Relaxed structures from a DFT study of these cases:
- Ge on Si's site in CoSi2 (Fm-3m)
- Ge on Co's site in CoSi2 (Fm-3m)
- interstitial Ge in CoSi2 (Fm-3m)

They can include metastable forms and reference structures, such as a clean host or a free molecule. Learned potentials proposed many of the starting structures, and made any amorphous part.

A periodic cell (Co64GeSi128), relaxed in r2SCAN:
193
Lattice="0 10.632 10.632 10.632 0 10.632 10.632 10.632 0" pbc="T T T"
Co 7.974 7.974 0
Co 2.658 2.658 0.237
Si 1.177 1.177 1.272
Si 4.139 4.139 1.272
Si 6.662 6.662 1.338
Si 9.285 9.285 1.338
Co 2.658 0.023 2.658
Co 0.023 2.658 2.658
Ge 2.658 2.658 2.658
Co 5.293 2.658 2.658
Co 2.658 5.293 2.658
Si 4.139 1.177 4.044
Si 6.681 3.992 3.997
Si 1.177 4.139 4.044
Si 4.139 4.139 4.044
Si 9.309 6.639 3.992
Si 3.992 6.681 3.997
Si 6.662 6.662 3.978
Si 6.639 9.309 3.992
Si 9.285 9.285 3.978
Si 11.956 9.267 3.997
Si 11.809 11.809 4.044
Si 9.267 11.956 3.997
Co 2.658 2.658 5.079
Co 10.637 5.311 5.328
Co 7.974 7.974 5.316
Co 5.311 10.637 5.328
Co 5.369 5.369 5.352
Co 10.579 10.579 5.352
Si 6.659 1.328 6.647
Si 3.978 3.978 6.597
Si 6.659 3.988 6.647
Si 9.307 6.641 6.644
Si 1.328 6.659 6.647
Si 3.988 6.659 6.647
Si 6.641 9.307 6.644
Si 11.96 9.289 6.647
Si 14.62 9.289 6.647
Si 9.289 11.96 6.647
Si 11.97 11.97 6.597
Si 14.61 11.97 6.597
Si 9.289 14.62 6.647
Si 11.97 14.61 6.597
Si 9.319 3.977 6.662
Si 11.971 6.629 6.662
Si 6.67 6.67 6.67
Si 3.977 9.319 6.662
Si 9.278 9.278 6.67
Si 6.629 11.971 6.662
Co 5.289 2.658 7.931
Co 2.658 5.289 7.931
Co 13.29 10.659 7.931
Co 10.659 13.29 7.931
Co 7.974 0.005 7.974
Co 10.659 2.658 8.017
Co 7.974 5.311 7.974
Co 13.29 5.289 8.017
Co 0.005 7.974 7.974
Co 5.311 7.974 7.974
Co 10.637 7.974 7.974
Co 15.943 7.974 7.974
Co 7.974 10.637 7.974
Co 2.658 10.659 8.017
Co 5.289 13.29 8.017
Co 7.974 15.943 7.974
Si 9.289 1.328 9.301
Si 6.629 3.977 9.286
Si 9.289 3.988 9.301
Si 3.977 6.629 9.286
Si 6.641 6.641 9.304
Si 9.278 6.67 9.277
Si 11.96 6.659 9.301
Si 14.62 6.659 9.301
Si 1.328 9.289 9.301
Si 3.988 9.289 9.301
Si 6.67 9.278 9.277
Si 9.307 9.307 9.304
Si 11.971 9.319 9.286
Si 14.609 9.319 9.286
Si 17.273 9.307 9.304
Si 6.659 11.96 9.301
Si 9.319 11.971 9.286
Si 11.964 11.964 9.293
Si 14.616 11.964 9.293
Si 17.261 11.971 9.286
Si 6.659 14.62 9.301
Si 9.319 14.609 9.286
Si 11.964 14.616 9.293
Si 14.616 14.616 9.293
Si 9.307 17.273 9.304
Si 11.971 17.261 9.286
Si 11.97 3.978 9.351
Si 3.978 11.97 9.351
Co 5.311 5.311 10.62
Co 10.579 5.369 10.596
Co 7.974 7.974 10.631
Co 13.29 7.987 10.627
Co 5.369 10.579 10.596
Co 10.637 10.637 10.62
Co 15.943 10.637 10.62
Co 7.987 13.29 10.627
Co 13.29 13.29 10.622
Co 18.593 13.29 10.627
Co 10.637 15.943 10.62
Co 13.29 18.593 10.627
Si 11.809 4.139 11.904
Si 4.139 11.809 11.904
Si 9.267 3.992 11.951
Si 6.639 6.639 11.956
Si 9.285 6.662 11.97
Si 11.956 6.681 11.951
Si 14.624 6.681 11.951
Si 3.992 9.267 11.951
Si 6.662 9.285 11.97
Si 9.309 9.309 11.956
Si 11.961 9.321 11.959
Si 14.619 9.321 11.959
Si 17.271 9.309 11.956
Si 6.681 11.956 11.951
Si 9.321 11.961 11.959
Si 11.963 11.963 11.953
Si 14.617 11.963 11.953
Si 17.259 11.961 11.959
Si 19.899 11.956 11.951
Si 6.681 14.624 11.951
Si 9.321 14.619 11.959
Si 11.963 14.617 11.953
Si 14.617 14.617 11.953
Si 17.259 14.619 11.959
Si 9.309 17.271 11.956
Si 11.961 17.259 11.959
Si 14.619 17.259 11.959
Si 11.956 19.899 11.951
Co 10.636 7.98 13.29
Co 15.943 7.98 13.29
Co 7.98 10.636 13.29
Co 13.29 10.642 13.29
Co 18.599 10.636 13.29
Co 10.642 13.29 13.29
Co 15.938 13.29 13.29
Co 7.98 15.943 13.29
Co 13.29 15.938 13.29
Co 18.599 15.943 13.29
Co 10.636 18.599 13.29
Co 15.943 18.599 13.29
Si 9.285 6.662 14.61
Si 11.956 6.681 14.629
Si 6.662 9.285 14.61
Si 9.309 9.309 14.624
Si 11.961 9.321 14.621
Si 14.619 9.321 14.621
Si 6.681 11.956 14.629
Si 9.321 11.961 14.621
Si 11.963 11.963 14.627
Si 14.617 11.963 14.627
Si 17.259 11.961 14.621
Si 9.321 14.619 14.621
Si 11.963 14.617 14.627
Si 14.617 14.617 14.627
Si 17.259 14.619 14.621
Si 19.899 14.624 14.629
Si 11.961 17.259 14.621
Si 14.619 17.259 14.621
Si 17.271 17.271 14.624
Si 14.624 19.899 14.629
Co 7.974 7.974 15.948
Co 13.29 7.987 15.953
Co 10.637 10.637 15.96
Co 7.987 13.29 15.953
Co 13.29 13.29 15.957
Co 18.593 13.29 15.953
Co 15.943 15.943 15.96
Co 21.211 16.001 15.984
Co 13.29 18.593 15.953
Co 16.001 21.211 15.984
Si 9.307 9.307 17.276
Si 11.971 9.319 17.294
Si 9.319 11.971 17.294
Si 11.964 11.964 17.287
Si 14.616 11.964 17.287
Si 11.964 14.616 17.287
Si 14.616 14.616 17.287
Si 17.261 14.609 17.294
Si 14.609 17.261 17.294
Si 17.273 17.273 17.276
Si 19.91 17.302 17.302
Si 17.302 19.91 17.302
Si 17.302 17.302 19.909
Si 19.91 19.91 19.909
Si 11.97 11.97 19.983
Si 14.61 14.61 19.983
Co 16.001 16.001 21.228
Co 21.211 21.211 21.228

A periodic cell (Co63GeSi128), relaxed in r2SCAN:
192
Lattice="0 10.632 10.632 10.632 0 10.632 10.632 10.632 0" pbc="T T T"
Ge 0 0 0
Co 2.658 2.658 0
Co 5.316 5.316 0
Co 7.974 7.974 0
Si 3.993 3.993 1.331
Si 6.639 6.639 1.331
Si 1.444 1.444 1.444
Si 9.188 9.188 1.444
Co 2.658 0 2.658
Co 0 2.658 2.658
Co 5.319 2.66 2.66
Co 2.66 5.319 2.66
Co 7.972 5.313 2.66
Co 5.313 7.972 2.66
Co 10.632 7.974 2.658
Co 7.974 10.632 2.658
Si 3.993 1.331 3.993
Si 1.331 3.993 3.993
Si 3.987 3.987 3.987
Si 6.644 3.988 3.988
Si 3.988 6.644 3.988
Si 6.645 6.645 3.987
Si 9.301 6.639 3.993
Si 6.639 9.301 3.993
Si 9.302 9.302 4.019
Si 11.962 9.302 4.019
Si 9.302 11.962 4.019
Si 11.962 11.962 4.019
Co 5.316 0 5.316
Co 2.66 2.66 5.319
Co 7.972 2.66 5.313
Co 0 5.316 5.316
Co 5.316 5.316 5.316
Co 10.632 5.316 5.316
Co 2.66 7.972 5.313
Co 7.972 7.972 5.319
Co 13.292 7.972 5.319
Co 5.316 10.632 5.316
Co 10.632 10.632 5.322
Co 7.972 13.292 5.319
Si 6.639 1.331 6.639
Si 3.988 3.988 6.644
Si 6.645 3.987 6.645
Si 9.301 3.993 6.639
Si 1.331 6.639 6.639
Si 3.987 6.645 6.645
Si 6.644 6.644 6.644
Si 9.304 6.647 6.647
Si 11.96 6.647 6.647
Si 3.993 9.301 6.639
Si 6.647 9.304 6.647
Si 14.617 9.304 6.647
Si 6.647 11.96 6.647
Si 14.617 11.96 6.647
Si 9.304 14.617 6.647
Si 11.96 14.617 6.647
Si 9.301 9.301 6.653
Si 11.963 9.301 6.653
Si 9.301 11.963 6.653
Si 11.963 11.963 6.653
Co 7.974 0 7.974
Co 5.313 2.66 7.972
Co 10.632 2.658 7.974
Co 2.66 5.313 7.972
Co 7.972 5.319 7.972
Co 13.292 5.319 7.972
Co 0 7.974 7.974
Co 5.319 7.972 7.972
Co 10.632 7.975 7.975
Co 15.945 7.972 7.972
Co 2.658 10.632 7.974
Co 7.975 10.632 7.975
Co 13.289 10.632 7.975
Co 5.319 13.292 7.972
Co 10.632 13.289 7.975
Co 7.972 15.945 7.972
Si 9.188 1.444 9.188
Si 1.444 9.188 9.188
Si 6.639 3.993 9.301
Si 9.302 4.019 9.302
Si 11.962 4.019 9.302
Si 3.993 6.639 9.301
Si 6.647 6.647 9.304
Si 14.617 6.647 9.304
Si 9.301 6.653 9.301
Si 11.963 6.653 9.301
Si 4.019 9.302 9.302
Si 6.653 9.301 9.301
Si 9.304 9.304 9.304
Si 11.96 9.304 9.304
Si 14.611 9.301 9.301
Si 17.244 9.302 9.302
Si 4.019 11.962 9.302
Si 6.653 11.963 9.301
Si 9.304 11.96 9.304
Si 11.96 11.96 9.304
Si 14.611 11.963 9.301
Si 17.244 11.962 9.302
Si 6.647 14.617 9.304
Si 9.301 14.611 9.301
Si 11.963 14.611 9.301
Si 14.617 14.617 9.304
Si 9.302 17.244 9.302
Si 11.962 17.244 9.302
Co 7.974 2.658 10.632
Co 5.316 5.316 10.632
Co 10.632 5.322 10.632
Co 2.658 7.974 10.632
Co 7.975 7.975 10.632
Co 13.289 7.975 10.632
Co 5.322 10.632 10.632
Co 10.632 10.632 10.632
Co 15.942 10.632 10.632
Co 7.975 13.289 10.632
Co 13.289 13.289 10.632
Co 10.632 15.942 10.632
Si 9.302 4.019 11.962
Si 11.962 4.019 11.962
Si 6.647 6.647 11.96
Si 14.617 6.647 11.96
Si 9.301 6.653 11.963
Si 11.963 6.653 11.963
Si 4.019 9.302 11.962
Si 6.653 9.301 11.963
Si 9.304 9.304 11.96
Si 11.96 9.304 11.96
Si 14.611 9.301 11.963
Si 17.244 9.302 11.962
Si 4.019 11.962 11.962
Si 6.653 11.963 11.963
Si 9.304 11.96 11.96
Si 11.96 11.96 11.96
Si 14.611 11.963 11.963
Si 17.244 11.962 11.962
Si 6.647 14.617 11.96
Si 9.301 14.611 11.963
Si 11.963 14.611 11.963
Si 14.617 14.617 11.96
Si 17.271 14.625 11.963
Si 9.302 17.244 11.962
Si 11.962 17.244 11.962
Si 14.625 17.271 11.963
Si 19.82 12.076 12.076
Si 12.076 19.82 12.076
Co 7.972 5.319 13.292
Co 5.319 7.972 13.292
Co 10.632 7.975 13.289
Co 7.975 10.632 13.289
Co 13.289 10.632 13.289
Co 10.632 13.289 13.289
Co 15.945 13.292 13.292
Co 13.292 15.945 13.292
Si 9.304 6.647 14.617
Si 11.96 6.647 14.617
Si 6.647 9.304 14.617
Si 9.301 9.301 14.611
Si 11.963 9.301 14.611
Si 14.617 9.304 14.617
Si 6.647 11.96 14.617
Si 9.301 11.963 14.611
Si 11.963 11.963 14.611
Si 14.617 11.96 14.617
Si 17.271 11.963 14.625
Si 9.304 14.617 14.617
Si 11.96 14.617 14.617
Si 14.62 14.62 14.62
Si 17.277 14.619 14.619
Si 19.933 14.625 14.625
Si 11.963 17.271 14.625
Si 14.619 17.277 14.619
Si 17.276 17.276 14.62
Si 14.625 19.933 14.625
Co 7.972 7.972 15.945
Co 10.632 10.632 15.942
Co 13.292 13.292 15.945
Co 15.948 15.948 15.948
Si 9.302 9.302 17.244
Si 11.962 9.302 17.244
Si 9.302 11.962 17.244
Si 11.962 11.962 17.244
Si 14.625 11.963 17.271
Si 11.963 14.625 17.271
Si 14.619 14.619 17.277
Si 17.276 14.62 17.276
Si 14.62 17.276 17.276
Si 17.277 17.277 17.277
Si 19.933 17.271 17.271
Si 17.271 19.933 17.271
Si 12.076 12.076 19.82
Si 19.82 19.82 19.82
Si 14.625 14.625 19.933
Si 17.271 17.271 19.933

A periodic cell (Co64GeSi127), relaxed in r2SCAN:
192
Lattice="0 10.632 10.632 10.632 0 10.632 10.632 10.632 0" pbc="T T T"
Co 5.318 5.318 0
Co 7.972 7.972 0
Ge 1.329 1.329 1.329
Si 3.991 3.991 1.33
Si 6.645 6.645 1.331
Si 9.299 9.299 1.33
Co 5.319 2.661 2.661
Co 2.661 5.319 2.661
Co 7.974 5.316 2.658
Co 5.316 7.974 2.658
Co 10.629 7.971 2.661
Co 7.971 10.629 2.661
Si 3.991 1.33 3.991
Si 1.33 3.991 3.991
Si 3.989 3.989 3.989
Si 6.646 3.989 3.989
Si 3.989 6.646 3.989
Si 6.645 6.645 3.987
Si 9.301 6.644 3.989
Si 6.644 9.301 3.989
Si 9.301 9.301 3.989
Si 11.96 9.299 3.991
Si 9.299 11.96 3.991
Si 11.961 11.961 4.016
Co 5.318 0 5.318
Co 2.661 2.661 5.319
Co 7.974 2.658 5.316
Co 0 5.318 5.318
Co 5.317 5.317 5.317
Co 10.632 5.316 5.316
Co 2.658 7.974 5.316
Co 7.973 7.973 5.317
Co 13.29 7.972 5.318
Co 5.316 10.632 5.316
Co 10.629 10.629 5.319
Co 7.972 13.29 5.318
Si 6.645 1.331 6.645
Si 3.989 3.989 6.646
Si 6.645 3.987 6.645
Si 9.301 3.989 6.644
Si 1.331 6.645 6.645
Si 3.987 6.645 6.645
Si 6.645 6.645 6.645
Si 9.303 6.645 6.645
Si 11.959 6.645 6.645
Si 3.989 9.301 6.644
Si 6.645 9.303 6.645
Si 9.301 9.301 6.646
Si 11.961 9.302 6.646
Si 14.619 9.303 6.646
Si 6.645 11.959 6.645
Si 9.302 11.961 6.646
Si 11.961 11.961 6.649
Si 14.62 11.96 6.646
Si 9.303 14.619 6.646
Si 11.96 14.62 6.646
Co 7.972 0 7.972
Co 5.316 2.658 7.974
Co 10.629 2.661 7.971
Co 2.658 5.316 7.974
Co 7.973 5.317 7.973
Co 13.29 5.318 7.972
Co 0 7.972 7.972
Co 5.317 7.973 7.973
Co 10.632 7.974 7.974
Co 15.948 7.974 7.974
Co 2.661 10.629 7.971
Co 7.974 10.632 7.974
Co 13.29 10.632 7.974
Co 5.318 13.29 7.972
Co 10.632 13.29 7.974
Co 7.974 15.948 7.974
Si 9.299 1.33 9.299
Si 6.644 3.989 9.301
Si 9.301 3.989 9.301
Si 11.96 3.991 9.299
Si 3.989 6.644 9.301
Si 6.645 6.645 9.303
Si 9.301 6.646 9.301
Si 11.961 6.646 9.302
Si 14.619 6.646 9.303
Si 1.33 9.299 9.299
Si 3.989 9.301 9.301
Si 6.646 9.301 9.301
Si 9.303 9.303 9.303
Si 11.961 9.303 9.303
Si 14.619 9.303 9.303
Si 17.276 9.303 9.303
Si 3.991 11.96 9.299
Si 6.646 11.961 9.302
Si 9.303 11.961 9.303
Si 11.961 11.961 9.304
Si 14.619 11.961 9.303
Si 17.276 11.96 9.302
Si 6.646 14.619 9.303
Si 9.303 14.619 9.303
Si 11.961 14.619 9.303
Si 14.619 14.619 9.303
Si 9.303 17.276 9.303
Si 11.96 17.276 9.302
Co 7.971 2.661 10.629
Co 5.316 5.316 10.632
Co 10.629 5.319 10.629
Co 2.661 7.971 10.629
Co 7.974 7.974 10.632
Co 13.29 7.974 10.632
Co 5.319 10.629 10.629
Co 10.632 10.632 10.632
Co 15.948 10.632 10.632
Co 7.974 13.29 10.632
Co 13.29 13.29 10.632
Co 10.632 15.948 10.632
Si 9.299 3.991 11.96
Si 11.961 4.016 11.961
Si 6.645 6.645 11.959
Si 9.302 6.646 11.961
Si 11.961 6.649 11.961
Si 14.62 6.646 11.96
Si 3.991 9.299 11.96
Si 6.646 9.302 11.961
Si 9.303 9.303 11.961
Si 11.961 9.304 11.961
Si 14.619 9.303 11.961
Si 17.276 9.302 11.96
Si 4.016 11.961 11.961
Si 6.649 11.961 11.961
Si 9.304 11.961 11.961
Si 11.961 11.961 11.961
Si 14.618 11.961 11.961
Si 17.273 11.961 11.961
Si 19.906 11.961 11.961
Si 6.646 14.62 11.96
Si 9.303 14.619 11.961
Si 11.961 14.618 11.961
Si 14.619 14.619 11.961
Si 17.276 14.62 11.961
Si 9.302 17.276 11.96
Si 11.961 17.273 11.961
Si 14.62 17.276 11.961
Si 11.961 19.906 11.961
Co 7.972 5.318 13.29
Co 5.318 7.972 13.29
Co 10.632 7.974 13.29
Co 7.974 10.632 13.29
Co 13.29 10.632 13.29
Co 10.632 13.29 13.29
Co 15.948 13.29 13.29
Co 21.244 13.31 13.31
Co 13.29 15.948 13.29
Co 13.31 21.244 13.31
Si 9.303 6.646 14.619
Si 11.96 6.646 14.62
Si 6.646 9.303 14.619
Si 9.303 9.303 14.619
Si 11.961 9.303 14.619
Si 14.619 9.303 14.619
Si 6.646 11.96 14.62
Si 9.303 11.961 14.619
Si 11.961 11.961 14.618
Si 14.619 11.961 14.619
Si 17.276 11.961 14.62
Si 9.303 14.619 14.619
Si 11.961 14.619 14.619
Si 14.619 14.619 14.619
Si 17.276 14.619 14.619
Si 19.928 14.626 14.626
Si 11.961 17.276 14.62
Si 14.619 17.276 14.619
Si 17.277 17.277 14.62
Si 14.626 19.928 14.626
Co 7.974 7.974 15.948
Co 10.632 10.632 15.948
Co 13.29 13.29 15.948
Co 15.948 15.948 15.948
Si 9.303 9.303 17.276
Si 11.96 9.302 17.276
Si 9.302 11.96 17.276
Si 11.961 11.961 17.273
Si 14.62 11.961 17.276
Si 11.961 14.62 17.276
Si 14.619 14.619 17.276
Si 17.277 14.62 17.277
Si 14.62 17.277 17.277
Si 17.277 17.277 17.277
Si 19.934 17.277 17.277
Si 17.277 19.934 17.277
Si 11.961 11.961 19.906
Si 14.626 14.626 19.928
Si 17.277 17.277 19.934
Si 19.928 19.928 19.928
Co 13.31 13.31 21.244
Co 21.244 21.244 21.244
